Relaxed structures: amorphous SiO2/HfO2 with an oxide layer of 75% Na and 25% Be

Each slab has the added oxide between SiO2 below and HfO2 above. Learned potentials melted, quenched and relaxed it. DFT then relaxed only its middle, for up to 12 steps.

A slab (Be2Hf24Na6O101Si24), relaxed in r2SCAN:
157
Lattice="10.5 0 0 0 10.5 0 0 0 28" pbc="T T F"
O 8.869 8.301 5.254
O 10.175 5.834 5.375
O 0.759 0.532 5.511
O 6.502 7.397 5.501
O 6.655 10.052 5.504
O 6.299 2.237 5.64
O 0.396 3.266 5.557
O 8.28 4 5.655
O 0.887 8.255 5.816
Si 10.03 7.358 5.942
Si 7.415 8.677 5.898
Si 9.808 4.388 6.05
O 5.803 4.938 6.053
Si 6.811 3.659 6.247
Si 0.844 1.93 6.362
Si 6.358 0.833 6.485
Si 0.954 9.727 6.497
Si 6.037 6.415 6.696
O 2.39 1.992 6.925
O 4.859 0.7 7.201
O 2.43 9.941 7.165
O 4.779 7.23 7.338
O 7.738 0.859 7.384
O 9.678 7.114 7.505
O 7.6 8.695 7.54
O 10.159 9.803 7.519
Si 3.263 0.778 7.635
O 10.222 1.77 7.561
O 9.866 4.404 7.664
O 6.827 3.411 7.843
O 7.197 6.24 7.855
Si 9.21 0.554 8.031
Si 8.287 7.394 8.273
O 2.878 5.903 8.405
O 4.265 3.652 8.662
Si 3.914 7.117 8.681
Si 5.832 3.285 9.106
O 2.84 1.023 9.215
Si 10.391 4.208 9.153
O 3.232 8.447 9.233
O 1.51 3.857 9.253
Si 3 4.505 9.271
O 9.056 0.131 9.572
O 9.398 3.041 9.694
O 6.114 1.844 9.805
O 8.425 7.93 9.79
O 4.996 6.725 9.878
O 6.196 4.395 10.223
O 10.119 5.435 10.195
Si 8.467 9.409 10.501
Si 1.944 0.9 10.617
O 3.597 4.776 10.806
Si 5.121 5.438 10.833
Si 2.894 8.809 10.797
O 1.605 9.81 10.752
O 6.978 10.001 10.839
O 0.486 1.565 11.014
Si 6.721 1.103 11.14
Si 9.589 2.393 11.153
O 2.504 7.404 11.505
O 4.081 9.615 11.513
O 8.174 1.74 11.617
O 2.932 1.473 11.753
Si 9.849 5.265 11.81
Be 4.2 0.623 11.86
O 9.274 9.278 11.863
O 9.944 3.648 12.163
O 8.372 5.815 12.169
O 5.6 1.141 12.288
O 5.659 5.67 12.339
O 0.546 5.982 12.618
Si 1.822 6.974 12.928
Na 5.758 9.191 12.935
Si 7.077 6.011 13.163
Na 1.398 2.377 13.304
Na 4.318 4.212 13.61
O 1.286 8.328 13.616
Hf 10.154 9.399 13.617
O 6.912 7.516 13.714
O 2.912 6.258 13.881
O 0.165 0.691 14.147
O 7.229 5.178 14.522
O 3.311 2.262 14.765
O 4.088 9.076 14.781
O 9.143 8.441 14.942
Hf 3.543 0.366 15.538
Be 10.442 1.47 15.487
Hf 3.909 7.171 15.49
O 0.611 2.958 15.668
Hf 7.749 7.15 15.666
Na 6.988 3.307 15.805
O 4.128 5 15.985
Hf 2.652 3.621 16.18
O 9.435 0.878 16.474
O 5.716 6.961 16.483
O 1.934 0.237 16.609
O 8.973 5.856 16.632
O 5.092 0.61 16.662
O 1.474 5.149 16.844
Na 10.339 9.365 16.869
O 2.838 7.587 17
Hf 10.142 4.119 17.191
O 7.925 8.18 17.384
O 8.426 3.178 17.466
O 3.121 2.585 17.73
O 5.655 3.443 17.753
Hf 5.318 5.364 17.917
Na 5.928 9.089 17.937
Hf 8.929 1.443 18.283
Hf 1.731 6.54 18.326
O 0.196 7.781 18.283
Hf 1.73 1.158 18.433
Hf 5.167 1.627 18.396
O 0.299 2.632 18.377
Hf 8.916 6.865 18.475
O 6.993 0.659 18.756
O 7.074 5.723 18.843
O 0.022 0.156 18.913
O 10.437 5.342 18.884
O 3.574 5.547 18.868
O 3.591 0.354 18.95
O 1.796 1.52 20.532
O 5.299 1.515 20.532
O 8.804 1.519 20.536
O 1.799 6.771 20.544
O 5.301 6.766 20.541
O 8.807 6.768 20.54
O 1.802 4.243 20.74
O 5.299 4.239 20.73
O 8.804 4.242 20.735
O 1.803 9.49 20.732
O 5.304 9.488 20.726
O 8.807 9.491 20.73
Hf 0.054 0.11 21.018
Hf 3.554 0.105 21.012
Hf 7.055 0.106 21.015
Hf 0.053 5.36 21.029
Hf 3.552 5.357 21.028
Hf 7.051 5.356 21.021
Hf 1.801 2.768 22.122
Hf 5.3 2.768 22.117
Hf 8.802 2.77 22.122
Hf 1.804 8.024 22.127
Hf 5.305 8.022 22.122
Hf 8.806 8.022 22.123
O 0.051 1.477 22.493
O 3.549 1.475 22.483
O 7.051 1.475 22.488
O 7.048 3.917 22.545
O 0.053 6.73 22.502
O 3.554 6.729 22.498
O 7.056 6.726 22.493
O 3.557 9.171 22.546
O 7.055 9.168 22.544
O 0.051 3.919 22.555
O 3.553 3.916 22.555
O 0.055 9.173 22.55

A slab (Be2Hf24Na6O101Si24), relaxed in r2SCAN:
157
Lattice="10.5 0 0 0 10.5 0 0 0 28" pbc="T T F"
O 4.819 0.511 5.384
O 2.461 5.691 5.548
O 5.513 8.206 5.536
O 10.147 10.12 5.624
O 2.208 0.648 5.712
O 3.628 3.132 5.738
O 5.112 5.533 5.725
O 7.657 6.452 5.689
O 1.726 8.403 5.651
O 7.354 10.024 5.652
O 10.402 6.494 5.918
Si 5.764 9.775 5.979
Si 3.611 1.467 6.061
Si 6.106 6.777 6.128
Si 1.202 9.896 6.131
Si 3.704 4.766 6.151
Si 1.471 6.856 6.186
Si 8.765 9.824 6.469
Si 8.962 6.721 6.66
O 8.879 8.307 7.065
O 5.441 9.821 7.586
O 8.666 0.412 7.659
O 3.866 1.414 7.661
O 6.324 6.992 7.733
O 1.096 9.805 7.735
O 8.414 3.063 7.806
O 3.632 4.993 7.771
O 1.766 6.825 7.795
O 8.94 5.704 7.94
Si 5.03 0.634 8.478
O 6.371 1.542 8.528
Si 7.987 1.631 8.455
Si 3.048 6.274 8.616
Si 8.961 4.293 8.736
O 4.09 7.516 8.814
O 0.794 1.383 9.057
O 0.04 3.918 9.097
Si 5.632 7.114 9.154
Si 0.775 10.265 9.236
Na 8.961 7.838 9.527
O 5.586 5.628 9.792
O 9.929 9.781 9.933
O 4.611 0.204 9.966
O 8.404 1.784 10.011
Si 0.737 2.702 9.958
O 2.453 5.806 10.014
O 2.001 9.548 10.034
O 6.599 8.026 10.052
O 8.388 4.717 10.244
O 2.211 2.949 10.508
O 4.283 3.843 11.274
Si 5.163 5.157 11.274
O 10.486 2.416 11.369
Si 8.972 1.83 11.537
Be 9.637 9.739 11.549
Si 4.729 0.026 11.596
Si 2.628 6.186 11.568
Si 6.981 8.391 11.639
Si 1.935 9.172 11.602
O 8.565 8.512 11.726
Si 8.023 4.583 11.841
Si 2.858 3.465 11.893
O 4.206 6.325 11.902
O 1.862 7.54 11.908
O 6.451 4.638 12.028
O 6.018 9.618 11.951
O 3.365 9.746 12.177
O 8.882 0.474 12.3
O 2.038 4.878 12.343
O 0.629 9.735 12.305
O 4.957 1.37 12.364
O 8.377 3.101 12.408
O 6.49 7.138 12.548
O 8.555 5.697 12.957
O 2.961 2.617 13.245
Be 4.387 1.988 13.604
Na 0.276 6.438 13.673
Si 7.254 6.502 13.835
Na 0.903 2.837 14.01
Na 2.025 10.155 14.204
Na 9.524 9.786 14.26
Na 8.615 3.7 14.649
O 6.653 5.204 14.632
O 7.386 7.773 14.832
O 0.759 8.261 14.87
O 5.067 1.856 14.989
O 0.423 1.021 15.132
O 0.175 4.626 15.154
Hf 6.045 1.091 16.433
O 5.168 9.739 16.492
O 7.663 10.12 16.513
O 7.276 2.947 16.566
Hf 6.304 4.889 16.593
O 2.458 6.38 16.587
O 5.189 6.597 16.568
O 2.478 9.947 16.592
Hf 1.279 8.172 16.65
Hf 6.517 8.188 16.729
O 1.919 2.924 16.817
Hf 1.01 4.863 16.826
O 7.704 6.289 16.794
Hf 1.018 0.955 16.902
O 0.048 6.737 17.434
O 0.011 9.587 17.476
O 4.678 4.403 17.732
O 4.713 1.374 17.896
O 9.822 1.481 17.9
O 9.865 4.368 17.987
Hf 3.766 6.467 18.118
Hf 3.804 9.853 18.138
Hf 3.359 2.925 18.232
Hf 8.469 2.904 18.241
Hf 8.76 10.133 18.176
Hf 8.896 6.218 18.294
O 5 8.181 18.43
O 7.846 8.223 18.499
O 2.459 8.17 18.614
O 2.309 1.11 18.719
O 7.409 1.172 18.719
O 2.319 4.737 18.716
O 7.388 4.668 18.699
O 3.465 2.926 20.323
O 8.718 2.927 20.341
O 3.461 6.425 20.322
O 8.713 6.43 20.34
O 3.466 9.939 20.324
O 8.722 9.936 20.341
O 0.935 2.926 20.527
O 6.192 2.929 20.533
O 0.933 6.425 20.523
O 6.187 6.43 20.526
O 0.938 9.928 20.528
O 6.193 9.931 20.532
Hf 2.053 1.179 20.809
Hf 7.307 1.18 20.826
Hf 2.049 4.676 20.806
Hf 7.303 4.679 20.823
Hf 2.048 8.177 20.805
Hf 7.302 8.18 20.823
Hf 4.712 2.928 21.913
Hf 9.97 2.924 21.923
Hf 4.711 6.428 21.911
Hf 9.967 6.425 21.922
Hf 4.715 9.931 21.912
Hf 9.972 9.927 21.924
O 0.619 1.176 22.344
O 3.422 1.183 22.284
O 5.862 1.179 22.346
O 8.676 1.179 22.302
O 0.615 4.675 22.341
O 3.418 4.68 22.28
O 5.858 4.681 22.341
O 8.672 4.678 22.297
O 0.615 8.173 22.339
O 3.419 8.181 22.274
O 5.857 8.179 22.342
O 8.672 8.179 22.297

A slab (Be2Hf24Na6O101Si24), relaxed in r2SCAN:
157
Lattice="10.5 0 0 0 10.5 0 0 0 28" pbc="T T F"
O 3.032 5.545 5.218
O 3.666 2.724 5.294
O 1.016 7.548 5.252
O 10.329 9.98 5.443
O 8.821 7.913 5.519
O 6.169 8.656 5.643
O 4.324 0.111 5.679
O 1.853 0.997 5.826
O 9.912 2.078 5.939
O 6.963 6.157 5.883
Si 2.386 6.914 5.9
O 3.54 8.05 5.88
Si 10.304 8.427 5.921
Si 3.625 4.202 5.984
Si 3.38 1.358 6.146
Si 7.364 7.682 6.186
Si 4.714 9.126 6.224
Si 0.332 0.782 6.261
O 7.902 3.769 6.371
O 5.187 4.408 6.351
O 10.488 4.592 6.663
Si 6.7 4.818 6.728
Si 9.413 3.357 6.806
O 2.556 3.998 7.207
O 1.871 6.428 7.383
Si 1.29 4.928 7.619
O 10.494 8.426 7.551
O 3.558 1.579 7.753
O 7.48 7.823 7.786
O 4.841 9.188 7.825
O 0.295 0.471 7.865
O 6.757 5.049 8.34
O 9.469 2.91 8.367
Si 10.331 9.633 8.64
O 4.723 3.605 8.967
Si 4.223 2.095 9.122
O 0.822 4.636 9.139
O 8.788 9.742 9.065
Si 7.749 8.493 9.238
Na 2.782 7.491 9.277
Si 5.092 9.798 9.32
O 5.327 0.903 9.379
Si 5.503 4.998 9.412
O 4.506 6.197 9.564
Si 10.094 3.661 9.667
O 0.773 9.138 9.856
O 6.419 9.108 9.88
O 3.166 2.024 10.334
O 8.94 4.583 10.275
O 3.881 9.31 10.308
O 8.342 7.499 10.35
O 0.12 2.611 10.753
O 6.343 4.916 10.842
Si 7.829 4.723 11.435
Si 0.565 9.26 11.473
O 10.441 0.199 11.753
Si 3.386 1.964 11.952
Na 4.92 6.492 11.954
Si 8.596 7.571 11.988
Si 3.612 9.485 11.951
Si 0.347 1.727 12.102
O 10.198 8.038 12.091
O 2.029 9.127 12.11
O 4.064 0.507 12.292
O 8.393 5.967 12.378
O 4.248 3.137 12.536
O 7.835 3.542 12.494
O 1.887 1.877 12.557
O 7.692 8.416 12.933
O 4.407 8.517 12.907
O 9.975 2.172 13.335
Na 6.224 9.989 13.405
Be 4.952 3.756 13.737
Hf 9.225 3.864 13.936
O 4.854 5.322 13.937
O 0.153 5.381 14.161
Na 1.119 7.786 14.266
Be 3.967 8.576 14.589
O 3.212 7.162 14.907
Na 7.049 7.251 14.885
O 5.334 3.062 15.023
O 2.747 9.574 15.008
Si 3.808 5.728 15.106
O 2.546 4.635 15.213
O 5.407 8.861 15.338
O 8.018 3.797 15.416
Si 0.949 4.787 15.455
Na 3.232 2.271 15.579
O 0.089 3.43 15.721
Hf 6.097 4.051 16.546
O 4.597 5.615 16.566
O 0.562 8.238 16.739
O 0.527 5.561 16.821
O 0.6 0.259 16.892
O 7.779 0.296 16.891
O 7.627 5.67 16.874
O 7.801 8.297 16.89
Hf 2.283 9.54 16.865
Hf 6.04 9.541 17.044
O 4.18 0.052 17.07
Hf 9.189 4.216 17.23
Hf 9.465 9.37 17.348
O 4.977 2.931 17.713
O 2.383 2.436 17.848
O 7.459 3.251 17.831
O 2.708 7.87 18.015
O 5.706 7.99 18.307
O 9.711 2.64 18.363
Hf 0.815 6.832 18.379
Hf 7.614 6.867 18.441
Hf 0.83 1.485 18.469
Hf 4.068 1.452 18.498
Hf 7.84 1.467 18.514
Hf 4.206 6.506 18.481
O 9.522 7.948 18.749
O 6.033 0.415 18.901
O 9.404 5.444 18.876
O 2.364 0.094 18.968
O 9.444 0.152 18.965
O 5.966 5.517 18.965
O 2.435 5.556 18.97
O 0.702 1.387 20.596
O 4.209 1.389 20.591
O 7.712 1.383 20.6
O 0.698 6.634 20.596
O 4.208 6.634 20.592
O 7.704 6.633 20.596
O 0.702 4.11 20.785
O 4.205 4.113 20.785
O 7.703 4.106 20.785
O 0.707 9.362 20.788
O 4.211 9.364 20.776
O 7.713 9.359 20.787
Hf 2.453 5.23 21.078
Hf 5.957 5.23 21.079
Hf 9.452 5.229 21.078
Hf 2.46 10.481 21.074
Hf 5.963 10.482 21.074
Hf 9.459 10.482 21.085
Hf 0.705 2.645 22.177
Hf 4.207 2.647 22.174
Hf 7.705 2.645 22.181
Hf 0.704 7.896 22.177
Hf 4.206 7.899 22.169
Hf 7.706 7.894 22.178
O 2.461 1.357 22.542
O 5.957 1.358 22.544
O 2.454 6.609 22.542
O 5.957 6.608 22.548
O 9.454 6.605 22.548
O 9.46 1.357 22.557
O 2.454 3.798 22.605
O 5.954 3.799 22.609
O 9.453 3.797 22.605
O 2.46 9.048 22.599
O 5.955 9.049 22.6
O 9.456 9.047 22.613

A slab (Be2Hf24Na6O101Si24), relaxed in r2SCAN:
157
Lattice="10.5 0 0 0 10.5 0 0 0 28" pbc="T T F"
O 9.397 2.346 5.174
O 0.727 4.237 5.207
O 8.346 4.826 5.181
O 1.41 1.772 5.644
Si 9.644 3.925 5.576
O 10.32 10.194 5.665
O 6.551 6.678 5.787
O 3.377 3.662 5.851
Si 10.37 1.303 5.96
Si 1.814 3.294 6.054
O 2.364 9.515 6.169
Si 7.235 5.285 6.297
O 6.019 4.172 6.442
O 4.699 8.564 6.393
Si 0.819 9.331 6.619
O 4.219 6.012 6.712
Si 4.443 4.417 6.835
Si 5.361 7.169 6.779
O 0.429 7.787 6.948
O 9.6 4.135 7.163
Si 3.451 9.07 7.297
O 9.992 1.498 7.541
O 1.483 3.366 7.652
O 7.773 5.666 7.807
O 2.749 7.837 8.135
O 0.869 9.965 8.12
Si 0.24 4.218 8.281
Si 1.226 7.245 8.296
O 5.928 7.349 8.307
O 4.053 10.207 8.3
O 4.112 3.984 8.36
O 0.948 5.666 8.393
Si 10.428 0.563 8.795
Si 7.21 6.631 8.984
O 9.032 0.052 9.418
O 6.346 0.547 9.502
Si 4.727 0.386 9.612
O 9.975 3.723 9.596
O 8.161 7.805 9.628
O 4.066 1.825 9.661
O 0.647 7.645 9.739
O 0.885 1.325 9.817
Si 3.834 3.394 9.844
O 6.874 5.662 10.22
Si 7.756 0.54 10.302
O 2.288 3.477 10.467
O 8.174 2.037 10.848
O 4.788 4.042 10.938
Si 9.315 3.226 10.996
O 1.775 9.597 10.998
O 4.316 10.17 11.033
Si 1.447 2.195 11.059
Si 0.815 8.331 11.156
Si 8.324 8.363 11.166
O 7.573 9.809 11.383
O 9.831 8.777 11.596
O 8.781 4.574 11.693
Si 7.495 5.575 11.716
O 0.078 2.629 11.821
Si 2.934 10.288 11.884
O 2.4 1.31 12.031
O 7.888 7.12 12.128
O 1.476 7.459 12.339
Si 4.986 4.255 12.571
O 6.482 4.934 12.744
Na 1.735 5.194 12.674
O 4.014 5.565 12.866
O 3.013 9.457 13.316
O 4.827 2.961 13.424
Na 9.767 10.42 13.723
Si 1.902 8.192 13.792
O 5.068 7.931 13.898
O 1.054 3.819 14.106
Si 4.274 6.545 14.176
Be 4.609 9.327 14.316
Na 6.499 1.826 14.544
O 2.732 7.041 14.517
O 0.636 8.746 14.503
O 8.874 1.661 14.929
Na 3.104 2.89 14.927
Na 6.996 7.957 15.079
O 5.205 10.365 15.177
Hf 0.053 2.772 15.329
O 4.96 5.653 15.281
O 1.365 1.305 15.402
O 8.706 9.301 15.389
Be 10.175 8.638 15.82
Hf 8.679 0.357 16.675
O 0.023 4.306 16.782
O 10.465 7.264 16.833
O 0.009 9.763 16.939
O 6.793 1.365 16.994
O 3.42 1.823 17.024
O 6.598 6.89 17.047
O 3.156 9.764 17.012
Hf 4.884 0.414 17.148
O 3.098 4.516 17.065
Na 8.645 5.809 17.09
O 10.173 1.734 17.246
O 3.172 7.006 17.201
Hf 1.589 0.537 17.313
Hf 4.849 5.801 17.326
Hf 1.46 5.681 17.461
O 8.282 9.421 18.167
O 8.308 4.039 18.327
O 5.283 4.089 18.3
O 5.222 9.367 18.391
Hf 6.85 2.716 18.64
Hf 3.275 3.109 18.584
Hf 10.102 3.17 18.637
Hf 6.86 8.063 18.644
Hf 3.233 8.418 18.607
Hf 10.252 8.372 18.579
O 1.417 4.276 18.924
O 1.499 9.489 18.892
O 4.987 1.631 19.048
O 1.645 1.74 18.988
O 8.531 1.647 19.148
O 4.968 6.907 19.106
O 1.399 6.959 19.069
O 8.608 7.04 19.119
O 3.269 2.854 20.724
O 6.769 2.856 20.725
O 10.263 2.858 20.727
O 3.268 8.106 20.736
O 6.769 8.108 20.738
O 10.261 8.11 20.739
O 3.27 0.328 20.922
O 6.771 0.328 20.925
O 10.27 0.33 20.925
O 3.271 5.581 20.928
O 6.772 5.581 20.93
O 10.271 5.583 20.932
Hf 1.52 1.444 21.207
Hf 5.022 1.443 21.208
Hf 8.52 1.446 21.21
Hf 1.52 6.696 21.222
Hf 5.022 6.695 21.221
Hf 8.52 6.699 21.225
Hf 3.271 4.106 22.31
Hf 6.772 4.105 22.313
Hf 10.271 4.107 22.314
Hf 3.27 9.361 22.317
Hf 6.77 9.361 22.319
Hf 10.269 9.363 22.32
O 1.521 0.008 22.738
O 5.019 0.008 22.739
O 8.521 0.01 22.741
O 1.519 2.813 22.678
O 5.02 2.812 22.68
O 8.519 2.813 22.685
O 1.524 5.253 22.744
O 5.021 5.252 22.743
O 8.522 5.254 22.745
O 1.518 8.067 22.692
O 5.019 8.066 22.693
O 8.518 8.067 22.7

A slab (Be2Hf24Na6O101Si24), relaxed in r2SCAN:
157
Lattice="10.5 0 0 0 10.5 0 0 0 28" pbc="T T F"
O 9.19 0.723 5.18
O 6.332 1.3 5.159
O 3.861 0.31 5.322
O 1.359 10.039 5.405
O 3.289 8.157 5.586
O 3.444 5.372 5.738
Si 7.74 1.018 5.933
Si 4.929 1.329 6.013
Si 2.856 9.693 5.968
Si 10.483 0.13 6.051
O 4.402 2.863 6.093
Si 3.821 6.833 6.365
O 5.456 6.79 6.382
O 1.947 3.514 6.738
Si 3.469 4.04 6.688
O 7.414 4.981 6.652
O 8.003 7.577 6.748
O 7.447 10.14 6.715
O 0.426 1.409 6.921
O 7.867 2.301 6.92
O 9.841 3.925 6.886
O 9.927 9.384 6.924
Si 6.879 6.454 7.077
Si 0.567 2.962 7.312
Si 8.284 3.799 7.348
Si 8.409 9.022 7.353
O 5.157 0.792 7.546
O 3.045 9.826 7.598
O 3.082 6.84 7.843
O 3.98 4.497 8.193
O 5.314 8.679 8.366
Si 4.472 10.071 8.372
O 6.716 6.516 8.696
O 0.556 2.949 8.93
O 8.104 3.951 8.939
O 8.279 9.181 8.945
Si 3.435 5.801 9.031
Na 1.078 9.752 9.367
Si 5.733 7.53 9.505
O 4.114 0.035 9.848
O 2.08 5.485 9.776
O 9.937 5.464 9.902
O 4.491 6.598 9.97
O 2.772 2.309 10.125
Si 8.524 4.786 10.232
Si 1.192 2.61 10.392
Si 8.045 8.917 10.565
O 6.578 8.198 10.675
Si 0.827 5.409 10.788
Si 3.697 1.216 10.904
O 0.573 1.264 11.047
O 9.272 7.979 10.993
O 0.897 3.886 11.354
O 8.022 10.296 11.377
O 4.974 1.924 11.54
O 7.774 4.764 11.543
O 0.894 9.315 11.623
O 0.868 6.655 11.762
O 2.829 0.471 12.025
Si 10.493 8.007 12.112
Si 1.22 0.295 12.277
Si 7.514 0.135 12.924
O 5.867 10.314 12.904
Si 5.536 1.433 13.003
O 7.154 1.796 13.076
O 10.124 8.085 13.603
O 0.808 0.662 13.736
Na 7.408 4.14 13.695
O 7.436 7.718 13.893
O 8.497 10.164 14.033
O 4.554 1.955 14.133
Na 5.178 8.389 14.073
Be 8.73 8.55 14.34
O 3.494 7.037 14.578
O 5.712 5.493 15.018
Be 1.327 0.509 15.197
Na 0.816 6.859 15.151
O 3.001 4.504 15.338
O 8.939 5.074 15.252
Si 4.08 5.768 15.323
Na 8.994 1.397 15.461
Hf 7.551 6.524 15.489
O 2.828 0.4 15.568
Si 4.242 1.223 15.6
O 5.388 0.118 15.763
O 9.013 8.135 15.873
O 0.489 0.154 16.419
O 4.219 2.348 16.766
O 8.074 2.75 16.997
O 0.665 5.601 17.036
O 4.053 5.836 17.014
O 6.785 7.731 17.004
O 0.693 3.066 17.068
Na 5.835 4.215 17.183
O 0.861 8.247 17.203
O 4.101 8.667 17.242
O 7.811 10.48 17.199
Hf 9.354 4.433 17.273
Hf 2.299 4.49 17.27
O 7.597 5.415 17.319
Hf 9.553 9.427 17.323
Hf 6.002 9.538 17.401
Hf 2.349 9.558 17.446
O 2.448 0.703 18.54
Hf 7.787 1.686 18.606
O 5.785 0.602 18.658
O 9.661 0.625 18.708
Hf 0.687 1.902 18.687
Hf 0.634 6.904 18.741
Hf 4.177 7.048 18.711
Hf 4.312 1.947 18.794
Hf 7.433 6.785 18.792
O 9.426 5.83 18.878
O 2.414 5.895 18.874
O 2.545 3.226 19.025
O 9.385 8.382 19.034
O 5.94 3.064 19.136
O 9.451 3.147 19.137
O 5.736 5.894 19.131
O 2.417 8.478 19.192
O 5.936 8.461 19.207
O 0.681 2.045 20.814
O 4.177 2.046 20.816
O 7.68 2.046 20.815
O 0.681 7.296 20.818
O 4.178 7.295 20.819
O 7.677 7.297 20.819
O 0.678 4.567 21.007
O 4.179 4.568 21.012
O 7.679 4.568 21.01
O 0.678 9.817 21.009
O 4.182 9.82 21.008
O 7.678 9.817 21.013
Hf 2.428 3.45 21.3
Hf 9.429 3.45 21.299
Hf 5.928 3.451 21.3
Hf 2.43 8.7 21.302
Hf 5.928 8.699 21.305
Hf 9.429 8.7 21.304
Hf 0.679 0.784 22.396
Hf 4.18 0.784 22.397
Hf 7.679 0.783 22.398
Hf 0.679 6.033 22.397
Hf 4.178 6.034 22.401
Hf 7.679 6.034 22.398
O 2.428 2.074 22.772
O 5.93 2.068 22.767
O 9.429 2.07 22.768
O 2.426 4.882 22.826
O 5.93 4.878 22.829
O 9.429 4.88 22.827
O 2.429 7.324 22.775
O 5.926 7.319 22.775
O 9.429 7.321 22.773
O 2.43 10.134 22.825
O 5.928 10.128 22.834
O 9.43 10.13 22.83

A slab (Be2Hf24Na6O101Si24), relaxed in r2SCAN:
157
Lattice="10.5 0 0 0 10.5 0 0 0 28" pbc="T T F"
O 3.067 4.83 5.262
O 4.667 7.1 5.33
O 5.625 4.54 5.382
O 2.52 8.545 5.457
O 5.421 1.825 5.643
O 1.335 2.779 5.672
O 0.708 10.421 5.714
Si 4.436 5.567 5.776
O 0.04 7.7 5.792
O 4.965 9.688 5.775
O 9.241 5.176 5.903
O 7.597 3.036 6.141
Si 4.02 8.399 6.066
O 3.071 0.876 6.163
Si 5.995 3.208 6.247
Si 1.106 8.886 6.175
Si 1.522 1.25 6.277
Si 2.011 4.146 6.304
Si 4.64 0.647 6.409
Si 10.241 6.297 6.57
O 1.077 5.396 6.758
Si 8.636 4.002 6.872
O 4.352 5.691 7.397
O 9.753 3.099 7.613
O 2.792 3.655 7.657
O 3.855 8.33 7.696
O 1.115 1.322 7.822
O 5.402 3.393 7.771
O 1.316 8.785 7.801
O 5.012 0.699 7.993
O 7.817 4.798 8.028
O 9.558 6.74 7.989
Si 4.153 4.334 8.256
Si 10.461 2.067 8.631
Si 2.661 8.774 8.719
Si 8.626 5.834 8.958
O 9.277 1.181 9.257
Si 4.193 0.724 9.431
O 2.991 10.131 9.43
Na 5.229 7.154 9.521
O 2.632 7.45 9.635
O 0.854 2.807 9.765
O 4.377 4.836 9.792
O 7.608 6.801 9.801
O 3.425 2.055 9.929
O 9.409 4.946 10.08
O 5.264 0.195 10.478
Si 2.055 2.498 10.823
Si 9.136 0.982 10.9
Si 2.086 7.123 11.131
O 7.712 0.232 11.172
O 0.786 6.208 11.205
O 9.359 8.25 11.152
O 10.383 10.484 11.182
Si 8.042 7.356 11.32
O 2.52 3.965 11.361
Si 3.838 4.833 11.38
O 9.257 2.375 11.627
Si 10.014 5.299 11.591
Si 6.233 0.537 11.727
Na 7.618 3.8 11.683
O 1.607 8.563 11.653
O 3.387 6.365 11.754
O 6.641 7.869 11.897
Si 0.06 9.089 11.91
O 1.6 1.672 12.08
O 6.03 2.087 12.132
O 8.629 6.076 12.172
O 5.009 4.37 12.377
O 10.353 4.33 12.775
O 5.754 10.092 12.938
Si 5.55 3.112 13.345
Si 6.262 8.582 13.408
Hf 0.101 2.408 13.457
O 10.468 8.959 13.486
O 9.285 0.819 13.664
O 6.95 3.625 13.993
O 7.691 8.699 14.116
Na 3.564 9.565 14.056
O 5.144 7.844 14.209
O 4.565 2.484 14.384
O 1.737 2.877 14.466
Na 8.205 6.379 14.55
Be 0.547 8.143 14.679
Hf 9.085 9.948 14.964
O 1.958 8.15 15.173
O 9.77 2.731 15.386
Na 2.384 5.95 15.549
O 9.788 7.824 15.494
Hf 7.904 3.144 15.727
Hf 3.067 2.593 15.827
O 0.383 10.473 15.88
O 3.166 0.487 15.967
O 3.749 4.443 16.418
O 8.484 0.694 16.517
O 8.113 5.002 16.454
Na 5.564 7.787 16.512
O 6.169 10.051 16.565
O 0.541 5.674 16.845
Hf 1.979 9.387 16.778
Hf 10.418 1.41 17.313
O 1.424 2.812 17.263
O 6.849 2.885 17.373
Hf 9.716 7.107 17.368
Hf 4.626 0.226 17.505
O 7.993 8.177 17.647
O 3.725 8.959 17.585
O 4.089 2.234 17.802
O 0.528 8.415 18.017
Hf 7.616 10.048 18.085
O 9.463 3.041 18.222
O 1.472 0.259 18.334
Hf 4.194 4.157 18.324
Hf 0.645 4.37 18.284
Hf 7.719 4.319 18.407
O 9.515 0.132 18.832
O 5.893 5.21 18.769
O 2.47 5.099 18.867
O 9.375 5.623 18.866
O 6.003 0.34 18.963
Be 0.428 9.707 18.963
O 0.642 4.25 20.526
O 4.139 4.248 20.527
O 7.639 4.249 20.525
O 0.641 9.5 20.524
O 4.139 9.498 20.525
O 7.641 9.499 20.523
O 0.642 1.527 20.719
O 4.141 1.526 20.72
O 7.641 1.525 20.718
O 0.642 6.776 20.719
O 4.141 6.774 20.722
O 7.642 6.775 20.718
Hf 2.391 0.413 21.009
Hf 5.89 0.412 21.008
Hf 9.391 0.413 21.007
Hf 2.39 5.662 21.011
Hf 5.891 5.662 21.01
Hf 9.392 5.662 21.01
Hf 0.642 2.998 22.108
Hf 4.141 2.997 22.11
Hf 7.641 2.997 22.109
Hf 0.641 8.249 22.109
Hf 4.142 8.248 22.11
Hf 7.642 8.248 22.106
O 2.392 1.85 22.533
O 5.891 1.852 22.533
O 9.39 1.85 22.532
O 2.388 4.293 22.485
O 5.891 4.294 22.485
O 9.391 4.291 22.482
O 2.391 7.101 22.535
O 5.893 7.103 22.532
O 9.391 7.101 22.534
O 2.389 9.543 22.483
O 5.892 9.543 22.482
O 9.389 9.542 22.48
